Relaxed crystal structures

CoAl6Ge2 (P-62m), relaxed in r2SCAN:
{"group": "P-62m", "cell": {"a": 6.615, "c": 3.74}, "sites": [["Co", "1a", 0, 0, 0], ["Al", "3f", 0.3665, 0, 0], ["Al", "3g", 0.7607, 0, 0.5], ["Ge", "2d", "1/3", "2/3", 0.5]]}

CoGa6Ge2 (P-62m), relaxed in r2SCAN:
{"group": "P-62m", "cell": {"a": 6.767, "c": 3.761}, "sites": [["Co", "1a", 0, 0, 0], ["Ga", "3f", 0.3586, 0, 0], ["Ga", "3g", 0.7588, 0, 0.5], ["Ge", "2d", "1/3", "2/3", 0.5]]}

CoAl6Sn2 (P-62m), relaxed in r2SCAN:
{"group": "P-62m", "cell": {"a": 7.01, "c": 3.855}, "sites": [["Co", "1a", 0, 0, 0], ["Al", "3f", 0.3393, 0, 0], ["Al", "3g", 0.7783, 0, 0.5], ["Sn", "2d", "1/3", "2/3", 0.5]]}

CoGa6Sn2 (P-62m), relaxed in r2SCAN:
{"group": "P-62m", "cell": {"a": 7.125, "c": 3.852}, "sites": [["Co", "1a", 0, 0, 0], ["Ga", "3f", 0.3358, 0, 0], ["Ga", "3g", 0.776, 0, 0.5], ["Sn", "2d", "1/3", "2/3", 0.5]]}

CoAl6Pb2 (P-62m), relaxed in r2SCAN:
{"group": "P-62m", "cell": {"a": 7.227, "c": 3.876}, "sites": [["Co", "1a", 0, 0, 0], ["Al", "3f", 0.3273, 0, 0], ["Al", "3g", 0.7851, 0, 0.5], ["Pb", "2d", "1/3", "2/3", 0.5]]}

CoAl6Sn2 (P-62m), relaxed in PBEsol:
{"group": "P-62m", "cell": {"a": 7.004, "c": 3.819}, "sites": [["Co", "1a", 0, 0, 0], ["Al", "3f", 0.3428, 0, 0], ["Al", "3g", 0.7766, 0, 0.5], ["Sn", "2d", "1/3", "2/3", 0.5]]}
